Relaxed point defects in Pt3Sn2Sb4 (Pm)

Each is one defect in a periodic cell, named by the atoms that it adds and removes. Nearby atoms may have rearranged, and its site needn't be the most stable one. Unless it was free, the lattice is the bulk crystal's, which may come from another functional.

One interstitial O atom (OPt24Sb32Sn16), relaxed in PBEsol with the lattice free:
73
Lattice="6.8998 0.0032 12.6014 1.5341 7.9231 -12.5806 -1.5389 7.9346 12.5871" pbc="T T T"
Sn 2.64 7.913 -10.181
Sb 2.118 7.902 -6.585
Pt 3.317 7.885 -4.207
Sb 1.665 9.855 -3.56
Sb 1.61 5.951 -3.542
Sn 4.44 7.887 -1.767
Sb 1.594 1.945 -0.653
Sb 1.645 9.898 -0.661
Sb 1.642 13.888 -0.658
Sb 1.57 5.971 -0.644
Pt 4.188 9.91 0.026
Pt 0.005 11.896 -0.001
Pt 4.067 5.991 0.137
Sb 3.87 3.963 1.825
Sb 3.872 7.987 1.841
Sb 3.902 11.896 1.783
Sn 1.086 3.961 2.419
Sn 1.084 7.947 2.418
Sn 1.12 11.902 2.411
Sb 6.751 5.953 3.489
Sb 6.753 9.913 3.513
Pt 5.088 11.9 4.145
Pt 0.867 1.966 4.226
Pt 5.085 3.973 4.172
Pt 0.872 5.955 4.222
Pt 5.089 7.939 4.177
Pt 0.866 9.931 4.227
Pt 0.87 13.874 4.223
Sb 3.434 1.984 4.861
Sb 3.437 5.954 4.866
Sb 3.437 9.929 4.882
Sb 3.44 13.881 4.881
Sb 0.589 3.966 5.98
Sb 0.594 7.94 5.983
Sb 0.559 11.905 5.99
Sn 6.229 11.882 6.544
Sn 6.209 3.979 6.571
Sn 6.221 7.914 6.57
Sb 3.422 1.97 7.749
Sb 3.416 5.952 7.749
Sb 3.438 9.944 7.772
Sb 3.473 13.853 7.762
Pt 6.096 13.939 8.246
Pt 5.971 1.999 8.374
Pt 1.756 3.953 8.367
Pt 5.967 5.945 8.384
Pt 1.771 7.958 8.365
Pt 6.004 9.898 8.356
Pt 1.725 11.901 8.365
Sb 0.151 5.971 9.026
Sb 0.072 9.906 9.037
Sn 6.053 11.901 10.099
Sn 5.717 3.952 10.2
Sn 5.721 7.945 10.186
O 4.327 12.846 10.417
Sn 2.906 3.963 10.778
Sn 2.905 7.951 10.79
Sn 2.6 11.94 10.857
Pt 6.876 3.957 12.601
Pt 2.653 5.954 12.604
Pt 6.86 7.959 12.604
Pt 2.625 9.929 12.618
Pt 6.856 15.829 12.592
Sb 5.224 1.967 13.207
Sb 5.225 5.954 13.216
Sb 5.207 9.946 13.191
Sb 5.171 13.857 13.194
Sb 2.358 7.937 14.362
Sb 5.218 5.961 16.094
Sb 5.214 9.939 16.077
Pt 3.548 7.946 16.723
Sn 4.703 8.024 19.1
Sn 4.188 7.915 22.737
